Relaxed structures from a DFT study of these cases:
- a 2-atom Fe cluster on graphene
- a single Fe adatom on graphene
- a 3-atom Fe cluster on graphene
- a 4-atom Fe cluster on graphene
- a 5-atom Fe cluster on graphene
- a 6-atom Fe cluster on graphene

They can include metastable forms and reference structures, such as a clean host or a free molecule. Learned potentials proposed many of the starting structures, and made any amorphous part.

A slab (C50Fe5, net moment 14 μB), relaxed in PBEsol:
55
Lattice="12.294 0 0 6.147 10.6469 0 0 0 18.5294" pbc="T T F"
C 4.915 0.009 1.934
C 11.062 9.22 1.934
C 2.443 0.004 1.981
C 7.393 0.003 1.993
C 9.84 0.001 2.013
C 12.29 0.001 2.013
C 1.215 0.717 2.009
C 3.674 0.726 1.979
C 6.158 0.724 2.002
C 8.622 0.718 2.013
C 11.065 0.711 2.015
C 3.684 2.145 1.996
C 6.15 2.147 2.007
C 8.611 2.132 2.014
C 11.065 2.13 2.015
C 13.519 2.133 2.01
C 2.456 2.845 2.005
C 4.919 2.847 1.995
C 7.378 2.844 2.011
C 9.837 2.84 2.014
C 12.293 2.84 2.014
C 2.459 4.261 2.009
C 4.918 4.264 2.002
C 7.376 4.261 2.01
C 9.835 4.258 2.009
C 12.295 4.258 2.01
C 3.689 4.97 2.008
C 6.147 4.97 2.008
C 8.606 4.966 2.009
C 11.065 4.963 2.004
C 13.524 4.966 2.011
C 3.69 6.388 2.015
C 6.146 6.388 2.012
C 8.603 6.382 2.005
C 11.065 6.38 1.996
C 13.525 6.383 2.013
C 4.918 7.097 2.015
C 7.373 7.095 2.009
C 9.832 7.082 1.996
C 12.297 7.08 2.008
C 14.758 7.095 2.018
C 4.918 8.516 2.016
C 7.363 8.511 2.008
C 9.822 8.501 1.978
C 12.305 8.502 2.004
C 14.768 8.51 2.019
C 6.143 9.226 2.013
C 8.591 9.224 1.979
C 13.539 9.224 1.994
C 15.987 9.225 2.015
Fe 12.288 9.95 3.65
Fe 9.942 9.932 3.669
Fe 4.65 0.445 5.417
Fe 10.84 8.841 5.448
Fe 12.814 10.003 5.761

A slab (C50Fe5, net moment 14 μB), relaxed in rev-vdW-DF2:
55
Lattice="12.3195 0 0 6.1598 10.669 0 0 0 18.5679" pbc="T T F"
C 4.925 0.009 1.936
C 11.085 9.239 1.937
C 2.45 0.004 1.98
C 7.408 0.003 1.988
C 9.861 0.001 2.019
C 12.316 0.001 2.023
C 1.22 0.718 2.014
C 3.683 0.726 1.972
C 6.17 0.725 1.994
C 8.639 0.719 2.014
C 11.088 0.713 2.028
C 3.692 2.147 1.993
C 6.162 2.149 2.004
C 8.628 2.136 2.021
C 11.088 2.135 2.03
C 13.548 2.137 2.017
C 2.462 2.85 2.008
C 7.393 2.85 2.015
C 9.858 2.846 2.028
C 12.319 2.846 2.027
C 4.929 2.851 1.997
C 4.928 4.271 2.012
C 7.392 4.269 2.02
C 9.856 4.267 2.023
C 12.32 4.267 2.022
C 14.783 4.269 2.016
C 3.696 4.979 2.017
C 6.16 4.979 2.02
C 8.623 4.977 2.021
C 11.088 4.975 2.016
C 13.552 4.977 2.019
C 3.697 6.4 2.021
C 6.159 6.4 2.023
C 8.621 6.397 2.012
C 11.088 6.395 2
C 13.553 6.397 2.012
C 4.928 7.111 2.023
C 7.388 7.109 2.018
C 9.852 7.099 1.998
C 12.322 7.098 2.003
C 14.788 7.11 2.015
C 4.928 8.533 2.023
C 7.379 8.529 2.014
C 9.843 8.521 1.976
C 12.329 8.523 1.989
C 14.798 8.528 2.008
C 6.156 9.245 2.022
C 8.609 9.243 1.982
C 13.567 9.243 1.981
C 16.02 9.245 2.016
Fe 12.331 9.963 3.706
Fe 9.971 9.959 3.751
Fe 4.695 0.386 5.542
Fe 10.877 8.783 5.488
Fe 12.898 9.928 5.821

A slab (C50Fe6, net moment 19 μB), relaxed in r2SCAN+rVV10:
56
Lattice="12.2745 0 0 6.1372 10.63 0 0 0 18.5" pbc="T T F"
C 1.227 0.704 1.942
C 3.677 0.702 1.934
C 8.591 9.216 1.939
C 8.59 10.628 1.93
C 11.045 10.629 1.944
C 0.003 0 1.956
C 6.129 0.703 1.97
C 8.591 0.689 2.017
C 11.052 0.705 1.987
C 1.233 2.122 1.958
C 3.676 2.115 1.956
C 6.123 2.112 2
C 11.066 2.116 2.011
C 2.45 2.829 1.968
C 4.901 2.812 1.994
C 12.28 2.828 1.985
C 9.841 4.256 2.041
C 12.286 4.252 1.998
C 14.726 4.252 1.999
C 3.664 4.965 2.03
C 11.067 4.968 2.005
C 13.502 4.963 1.997
C 8.604 6.397 2.011
C 11.062 6.387 1.987
C 13.503 6.381 1.996
C 15.946 6.384 2.022
C 4.894 7.099 2.019
C 7.365 7.1 2.023
C 9.832 7.098 1.978
C 12.279 7.092 1.983
C 14.724 7.09 2.004
C 7.365 8.52 1.962
C 9.826 8.512 1.952
C 12.277 8.507 1.972
C 14.727 8.506 1.999
C 17.179 8.51 1.996
C 6.137 9.216 1.966
C 11.048 9.214 1.952
C 13.499 9.211 1.988
C 15.952 9.213 2.001
C 13.499 10.624 1.997
C 15.96 10.625 2.006
C 8.593 2.11 2.053
C 7.355 2.82 2.099
C 9.831 2.825 2.092
C 4.898 4.244 2.073
C 7.363 4.255 2.084
C 6.125 4.963 2.092
C 8.602 4.97 2.084
C 6.129 6.395 2.051
Fe 8.529 2.255 4.176
Fe 9.81 4.138 4.2
Fe 5.008 4.349 4.246
Fe 7.382 4.272 4.159
Fe 8.571 6.272 4.298
Fe 6.21 6.366 4.277

A slab (C50Fe6, net moment 19 μB), relaxed in r2SCAN+rVV10:
56
Lattice="12.2745 0 0 6.1372 10.63 0 0 0 18.5" pbc="T T F"
C 12.263 2.825 1.945
C 2.469 4.256 1.948
C 4.912 -0.001 2.014
C 7.365 0.001 2.021
C 1.226 0.693 1.986
C 3.685 0.701 1.998
C 6.138 0.707 2.018
C 8.589 0.707 2.016
C 11.04 0.7 2
C 1.224 2.115 1.956
C 3.697 2.119 1.988
C 6.143 2.124 2.017
C 8.591 2.125 2.011
C 11.035 2.118 1.978
C 2.467 2.832 1.956
C 4.918 2.833 2.004
C 7.364 2.835 2.017
C 9.81 2.833 1.992
C 4.921 4.254 2.001
C 7.367 4.252 2.017
C 9.812 4.252 1.993
C 12.266 4.261 1.951
C 3.695 4.967 1.98
C 6.142 4.962 2.015
C 8.59 4.962 2.012
C 11.032 4.968 1.98
C 13.498 4.973 1.953
C 3.688 6.385 1.994
C 6.141 6.379 2.017
C 8.592 6.38 2.017
C 11.041 6.386 2.001
C 13.503 6.395 1.982
C 4.911 7.087 2.012
C 7.364 7.087 2.021
C 9.814 7.09 2.016
C 12.271 7.096 2.001
C 14.733 7.093 1.995
C 4.91 8.504 2.017
C 7.365 8.503 2.018
C 9.821 8.506 2.019
C 12.275 8.511 2.016
C 14.73 8.507 2.012
C 6.135 9.206 2.017
C 8.591 9.21 2.014
C 11.045 9.213 2.019
C 13.501 9.214 2.017
C 15.956 9.211 2.017
C 6.135 10.621 2.003
C 8.597 10.624 1.997
C 15.953 10.627 2.015
Fe 12.782 2.333 4.039
Fe 2.606 3.553 4.046
Fe 12.766 4.81 4.03
Fe 12.128 3.564 5.947
Fe 1.908 2.353 5.964
Fe 14.174 4.75 5.952

A slab (C50Fe6, net moment 19 μB), relaxed in r2SCAN+rVV10:
56
Lattice="12.2745 0 0 6.1372 10.63 0 0 0 18.5" pbc="T T F"
C 2.454 0.001 2.012
C 4.911 -0.001 2.037
C 7.367 0.002 2.019
C 9.822 0.006 1.974
C 12.275 0.004 1.974
C 1.227 0.708 1.986
C 3.68 0.704 2.022
C 6.137 0.704 2.032
C 8.592 0.708 1.988
C 11.047 0.711 1.965
C 1.227 2.125 1.973
C 3.677 2.119 2.006
C 6.144 2.119 2.021
C 8.598 2.125 1.973
C 11.05 2.128 1.963
C 2.45 2.829 1.974
C 4.908 2.82 2.012
C 7.372 2.829 1.982
C 9.822 2.833 1.965
C 12.273 2.833 1.965
C 4.902 4.243 1.985
C 7.381 4.242 1.985
C 14.722 4.248 1.96
C 9.824 4.25 1.976
C 12.273 4.252 1.974
C 3.668 4.953 1.963
C 6.146 4.953 2.047
C 8.599 4.956 1.986
C 11.047 4.96 1.988
C 13.495 4.959 1.975
C 6.148 6.385 2.018
C 8.602 6.377 2.023
C 11.048 6.377 2.015
C 13.494 6.377 2.006
C 15.946 6.378 1.982
C 4.906 7.099 2.029
C 7.375 7.093 2.029
C 9.821 7.086 2.029
C 12.27 7.087 2.024
C 14.715 7.093 2.01
C 7.369 8.514 2.018
C 9.822 8.505 2.038
C 12.274 8.505 2.038
C 14.726 8.513 2.018
C 17.184 8.522 1.98
C 6.137 9.22 1.983
C 8.592 9.214 2.026
C 11.045 9.211 2.042
C 13.497 9.215 2.031
C 15.955 9.222 1.981
Fe 5.246 4.194 4.127
Fe 16.173 6.768 4.117
Fe 6.207 6.324 4.188
Fe 4.111 5.25 5.863
Fe 6.436 4.962 6.018
Fe 5.206 7.323 5.998

A slab (C50Fe6, net moment 18.7 μB), relaxed in r2SCAN+rVV10:
56
Lattice="12.2745 0 0 6.1372 10.63 0 0 0 18.5" pbc="T T F"
C 9.816 2.836 1.946
C 7.37 4.255 1.946
C 9.815 4.252 1.939
C 8.591 4.962 1.937
C 8.591 6.375 1.949
C 9.817 -0.001 1.989
C 1.212 0.7 2.045
C 6.151 0.702 1.994
C 8.594 0.709 1.974
C 11.037 0.707 1.994
C 6.157 2.121 1.985
C 8.595 2.124 1.955
C 11.038 2.128 1.967
C 4.929 2.836 2.021
C 7.374 2.833 1.958
C 12.253 2.838 1.991
C 12.254 4.247 1.989
C 4.922 4.26 2.024
C 3.691 4.978 2.041
C 6.151 4.969 1.967
C 11.035 4.962 1.957
C 6.143 6.38 1.971
C 11.042 6.378 1.968
C 13.498 6.394 2.019
C 15.961 6.397 2.016
C 4.913 7.094 1.998
C 7.367 7.084 1.962
C 9.819 7.083 1.962
C 12.271 7.091 1.993
C 14.728 7.099 2.017
C 7.365 8.498 1.989
C 9.818 8.496 1.989
C 12.278 8.504 1.996
C 14.73 8.51 2.003
C 17.183 8.507 2.002
C 6.133 9.207 2.006
C 8.591 9.193 2.012
C 11.052 9.206 2.001
C 13.504 9.213 1.997
C 15.957 9.215 2
C 11.065 10.616 2.011
C 13.509 10.628 1.986
C 18.394 10.62 2.015
C 3.694 0.695 2.053
C 3.695 2.124 2.083
C 13.484 2.125 2.086
C 2.453 2.839 2.077
C 14.727 4.265 2.078
C 13.489 4.97 2.051
C 8.59 10.616 2.088
Fe 3.559 0.664 4.185
Fe 1.278 0.846 4.178
Fe 2.468 2.83 4.157
Fe 4.795 2.815 4.248
Fe 3.668 4.901 4.294
Fe 13.591 4.896 4.266

A slab (C50Fe6, net moment 18.7 μB), relaxed in r2SCAN+rVV10:
56
Lattice="12.2745 0 0 6.1372 10.63 0 0 0 18.5" pbc="T T F"
C 8.595 2.124 1.948
C 11.049 2.125 1.939
C 9.822 2.83 1.94
C 12.273 2.833 1.948
C 2.459 0.006 1.998
C 4.912 0.001 2
C 7.364 0.001 1.978
C 9.814 0.007 1.964
C 12.275 0.015 1.97
C 1.226 0.714 1.972
C 3.685 0.709 2.001
C 6.138 0.706 1.99
C 8.59 0.71 1.959
C 11.047 0.714 1.95
C 3.679 2.119 2.002
C 6.14 2.117 1.994
C 13.499 2.127 1.961
C 2.449 2.832 1.985
C 4.909 2.814 2.011
C 7.371 2.827 1.966
C 4.909 4.234 2.039
C 7.379 4.235 1.989
C 9.827 4.242 1.956
C 12.271 4.25 1.96
C 14.713 4.242 2.006
C 8.598 4.94 1.988
C 11.05 4.956 1.966
C 13.496 4.955 1.984
C 11.052 6.378 1.993
C 13.494 6.379 1.998
C 15.939 6.381 2.048
C 9.836 7.092 2.02
C 12.273 7.09 1.995
C 14.708 7.095 2.01
C 7.375 8.521 2.046
C 9.831 8.51 2.019
C 12.274 8.506 1.998
C 14.718 8.512 1.997
C 17.176 8.522 2.029
C 6.138 9.228 2.026
C 8.605 9.226 2.019
C 11.052 9.216 2.004
C 13.497 9.218 1.989
C 15.943 9.227 1.991
C 6.145 4.944 2.084
C 3.671 4.951 2.08
C 6.142 6.379 2.076
C 8.606 6.372 2.052
C 4.902 7.097 2.087
C 7.376 7.091 2.078
Fe 6.129 6.378 4.15
Fe 5.01 4.356 4.162
Fe 3.711 6.237 4.184
Fe 8.492 6.4 4.247
Fe 4.95 8.383 4.277
Fe 7.318 8.443 4.338

A slab (C50Fe6, net moment 18.7 μB), relaxed in r2SCAN+rVV10:
56
Lattice="12.2745 0 0 6.1372 10.63 0 0 0 18.5" pbc="T T F"
C 8.582 0.699 1.934
C 8.582 2.135 1.931
C 4.908 -0.001 2.004
C 1.236 0.707 2.011
C 3.683 0.71 2.013
C 6.128 0.709 1.979
C 11.059 0.706 1.978
C 1.236 2.127 2.011
C 3.682 2.125 2.013
C 6.128 2.126 1.979
C 11.06 2.129 1.973
C 2.459 2.836 2.017
C 4.907 2.835 2.004
C 7.352 2.843 1.964
C 9.816 2.847 1.957
C 12.287 2.842 1.997
C 2.457 4.253 2.018
C 4.908 4.253 2.014
C 7.359 4.26 1.996
C 9.82 4.269 1.98
C 12.279 4.258 1.999
C 3.682 4.96 2.02
C 6.132 4.965 2.014
C 8.59 4.972 1.998
C 11.051 4.968 1.996
C 13.504 4.961 2.014
C 3.683 6.375 2.018
C 6.138 6.379 2.02
C 8.592 6.385 2.015
C 11.047 6.381 2.013
C 13.502 6.377 2.017
C 4.91 7.084 2.016
C 7.364 7.088 2.02
C 9.82 7.089 2.017
C 12.275 7.086 2.017
C 14.729 7.08 2.015
C 4.914 8.497 2.001
C 7.367 8.504 2.017
C 9.82 8.505 2.02
C 12.27 8.5 2.013
C 14.728 8.493 2
C 6.142 9.207 2.004
C 8.594 9.212 2.02
C 11.046 9.212 2.013
C 13.496 9.205 1.996
C 15.957 9.195 1.986
C 6.15 10.623 2.001
C 8.597 10.628 2.018
C 13.489 10.621 1.966
C 15.953 10.617 1.964
Fe 9.007 0.153 4.019
Fe 8.996 2.715 4.005
Fe 11.044 1.434 4.082
Fe 8.437 1.438 5.899
Fe 10.44 0.205 5.967
Fe 10.432 2.674 5.955

A slab (C50Fe6, net moment 18.7 μB), relaxed in r2SCAN+rVV10:
56
Lattice="12.2745 0 0 6.1372 10.63 0 0 0 18.5" pbc="T T F"
C 2.453 0 2.01
C 7.365 0 2.021
C 9.82 0.006 1.974
C 12.275 0.004 1.973
C 1.228 0.709 1.983
C 3.681 0.705 2.021
C 6.138 0.705 2.034
C 8.593 0.709 1.989
C 11.048 0.712 1.963
C 3.676 2.118 2.001
C 6.143 2.119 2.023
C 8.598 2.124 1.974
C 11.049 2.127 1.96
C 13.5 2.125 1.967
C 2.45 2.83 1.967
C 4.909 2.821 2.01
C 7.374 2.83 1.984
C 9.823 2.833 1.964
C 12.274 2.834 1.959
C 4.902 4.242 1.984
C 7.381 4.241 1.989
C 9.824 4.25 1.974
C 14.72 4.247 1.952
C 12.273 4.251 1.967
C 3.67 4.953 1.965
C 8.6 4.956 1.989
C 11.048 4.961 1.984
C 13.497 4.959 1.966
C 6.148 6.385 2.033
C 8.601 6.376 2.028
C 11.047 6.377 2.012
C 13.492 6.377 2
C 15.945 6.378 1.981
C 4.906 7.101 2.041
C 7.376 7.093 2.037
C 9.822 7.087 2.031
C 12.271 7.088 2.02
C 14.717 7.093 2.005
C 7.367 8.513 2.022
C 9.82 8.504 2.04
C 12.273 8.505 2.038
C 14.725 8.512 2.018
C 17.182 8.523 1.982
C 6.138 9.222 1.984
C 8.593 9.215 2.028
C 11.046 9.212 2.043
C 13.498 9.215 2.031
C 15.957 9.223 1.981
C 11.047 10.628 2.038
C 6.147 4.952 2.06
Fe 5.216 4.196 4.125
Fe 16.159 6.736 4.113
Fe 6.194 6.316 4.187
Fe 4.1 5.242 5.873
Fe 6.427 4.964 6.022
Fe 5.199 7.31 6.003

A slab (C50Fe6, net moment 16 μB), relaxed in PBEsol:
56
Lattice="12.294 0 0 6.147 10.6469 0 0 0 18.5294" pbc="T T F"
C 9.83 4.258 1.942
C 12.267 4.253 1.94
C 3.697 4.99 1.919
C 8.605 4.969 1.935
C 11.051 4.969 1.93
C 6.156 6.394 1.938
C 8.606 6.386 1.925
C 7.381 7.099 1.935
C 9.836 7.094 1.943
C 3.699 0.693 2.034
C 11.055 0.707 2.047
C 3.696 2.127 2.029
C 8.609 2.127 2.019
C 11.053 2.13 1.999
C 2.455 2.843 1.959
C 4.935 2.841 2.041
C 7.387 2.839 2.021
C 9.831 2.84 1.978
C 12.267 2.845 1.989
C 4.93 4.277 2.004
C 7.383 4.262 1.964
C 14.748 4.274 1.958
C 6.166 4.981 1.957
C 13.505 4.975 1.967
C 11.059 6.389 1.951
C 13.519 6.402 2.026
C 15.989 6.413 1.964
C 4.926 7.109 1.968
C 12.286 7.101 2.013
C 14.754 7.112 2.017
C 7.377 8.512 1.976
C 9.834 8.508 1.979
C 12.296 8.514 2.042
C 14.754 8.523 2.044
C 17.212 8.521 2.013
C 6.144 9.222 2.023
C 8.605 9.206 1.998
C 11.069 9.217 2.029
C 15.983 9.229 2.041
C 1.215 0.699 2.066
C 6.162 0.702 2.071
C 8.608 0.71 2.05
C 6.173 2.12 2.064
C 13.505 2.133 2.086
C 13.525 9.226 2.06
C 8.603 10.627 2.072
C 11.085 10.629 2.055
C 13.532 10.642 2.066
C 15.98 10.646 2.05
C 18.42 10.634 2.063
Fe 2.423 2.902 3.93
Fe 3.795 5.016 4.019
Fe 13.899 5.024 3.99
Fe 3.624 0.738 4.057
Fe 1.434 0.85 4.06
Fe 4.685 2.854 4.051

A slab (C50Fe6, net moment 18 μB), relaxed in rev-vdW-DF2:
56
Lattice="12.3195 0 0 6.1598 10.669 0 0 0 18.5679" pbc="T T F"
C 8.626 2.131 1.95
C 7.399 2.844 1.95
C 9.852 2.845 1.935
C 7.396 4.27 1.924
C 9.851 4.267 1.922
C 6.171 4.986 1.936
C 8.622 4.98 1.918
C 11.077 4.978 1.941
C 6.165 6.405 1.947
C 8.623 6.4 1.937
C 6.171 0.706 2.014
C 8.625 0.711 1.98
C 11.079 0.709 2.005
C 6.177 2.13 1.995
C 11.079 2.134 1.967
C 4.947 2.848 2.029
C 12.299 2.849 1.995
C 4.941 4.276 1.991
C 12.297 4.262 1.973
C 3.707 4.994 2.028
C 11.084 6.404 1.969
C 16.021 6.418 2.012
C 4.933 7.12 1.982
C 7.394 7.112 1.952
C 9.855 7.111 1.965
C 12.313 7.116 2.018
C 14.784 7.124 2.036
C 7.392 8.531 1.997
C 9.855 8.53 2.01
C 12.321 8.535 2.025
C 14.785 8.538 2.02
C 17.246 8.537 1.998
C 6.157 9.242 2.013
C 8.622 9.232 2.038
C 11.091 9.24 2.03
C 13.553 9.247 2.022
C 16.016 9.247 2.007
C 11.104 10.658 2.048
C 13.557 10.665 2.002
C 16.013 10.668 1.995
C 18.463 10.658 2.042
C 1.218 0.701 2.111
C 3.707 0.7 2.107
C 3.711 2.134 2.095
C 13.533 2.137 2.132
C 2.465 2.85 2.084
C 14.781 4.279 2.07
C 13.535 4.983 2.06
C 13.548 6.413 2.058
C 8.621 10.654 2.128
Fe 2.394 2.948 4.118
Fe 1.354 0.911 4.223
Fe 13.807 5.065 4.222
Fe 3.588 0.771 4.28
Fe 4.688 2.901 4.357
Fe 3.718 5.057 4.353

A slab (C50Fe6, net moment 18 μB), relaxed in PBEsol:
56
Lattice="12.294 0 0 6.147 10.6469 0 0 0 18.5294" pbc="T T F"
C 1.239 0.708 2.018
C 3.689 0.71 1.993
C 6.139 0.709 1.995
C 8.595 0.699 2.042
C 1.239 2.131 2.018
C 3.689 2.129 1.993
C 6.139 2.131 1.995
C 8.595 2.14 2.039
C 2.464 2.841 1.999
C 4.915 2.841 1.99
C 7.361 2.848 2.005
C 12.31 2.847 2.028
C 9.833 2.855 2.035
C 2.461 4.259 1.992
C 4.915 4.26 1.987
C 7.368 4.267 1.997
C 9.835 4.277 2.006
C 12.298 4.264 2.002
C 3.688 4.968 1.986
C 6.142 4.972 1.988
C 8.602 4.98 1.998
C 11.068 4.977 1.999
C 13.525 4.969 1.991
C 3.689 6.385 1.988
C 6.147 6.39 1.989
C 8.605 6.395 1.99
C 11.065 6.391 1.99
C 13.522 6.387 1.988
C 4.918 7.095 1.992
C 7.375 7.1 1.989
C 9.835 7.101 1.987
C 12.294 7.096 1.987
C 14.752 7.091 1.99
C 4.921 8.51 2.003
C 7.378 8.518 1.993
C 9.835 8.518 1.986
C 12.289 8.514 1.988
C 14.75 8.506 2
C 6.152 9.222 2.006
C 8.608 9.227 1.993
C 11.063 9.227 1.987
C 13.516 9.219 1.999
C 15.982 9.209 2.011
C 6.163 10.64 2.031
C 8.611 10.645 1.999
C 11.062 10.646 1.99
C 13.508 10.637 2.007
C 15.98 10.631 2.041
C 11.08 0.707 2.071
C 11.08 2.133 2.067
Fe 9.117 0.123 4.028
Fe 9.109 2.739 4.018
Fe 11.078 1.433 4.143
Fe 8.453 1.437 5.825
Fe 10.413 0.189 5.964
Fe 10.405 2.693 5.955

A slab (C50Fe6, net moment 18 μB), relaxed in rev-vdW-DF2:
56
Lattice="12.3195 0 0 6.1598 10.669 0 0 0 18.5679" pbc="T T F"
C 4.926 -0.001 2.001
C 1.24 0.709 2.019
C 3.696 0.711 2.006
C 6.153 0.71 2.003
C 8.614 0.701 2.043
C 1.24 2.135 2.019
C 3.696 2.134 2.006
C 6.152 2.135 2.002
C 8.614 2.144 2.04
C 2.468 2.846 2.008
C 4.925 2.846 2.001
C 7.378 2.853 2.006
C 9.853 2.86 2.032
C 12.333 2.851 2.022
C 2.466 4.268 2.002
C 4.926 4.268 1.997
C 7.384 4.275 1.999
C 9.855 4.284 2.004
C 12.324 4.273 2.004
C 3.695 4.978 1.996
C 6.155 4.982 1.995
C 8.621 4.989 1.999
C 11.091 4.987 2
C 13.553 4.979 1.999
C 3.696 6.398 1.996
C 6.16 6.403 1.996
C 8.623 6.407 1.995
C 11.088 6.404 1.995
C 13.551 6.4 1.996
C 4.928 7.11 1.997
C 7.391 7.114 1.996
C 9.855 7.115 1.995
C 12.32 7.112 1.995
C 14.783 7.106 1.997
C 4.931 8.528 2.004
C 7.394 8.535 2
C 9.856 8.536 1.996
C 12.316 8.533 1.995
C 14.781 8.525 2.002
C 6.164 9.242 2.006
C 8.626 9.246 2.002
C 11.086 9.246 1.997
C 13.544 9.239 2.001
C 16.015 9.23 2.008
C 6.173 10.663 2.024
C 8.628 10.667 2.008
C 13.537 10.661 2.009
C 16.013 10.654 2.036
C 11.102 0.709 2.059
C 11.102 2.136 2.056
Fe 9.157 0.112 4.083
Fe 9.15 2.75 4.074
Fe 11.128 1.434 4.197
Fe 8.484 1.437 5.889
Fe 10.462 0.157 6.02
Fe 10.454 2.724 6.012
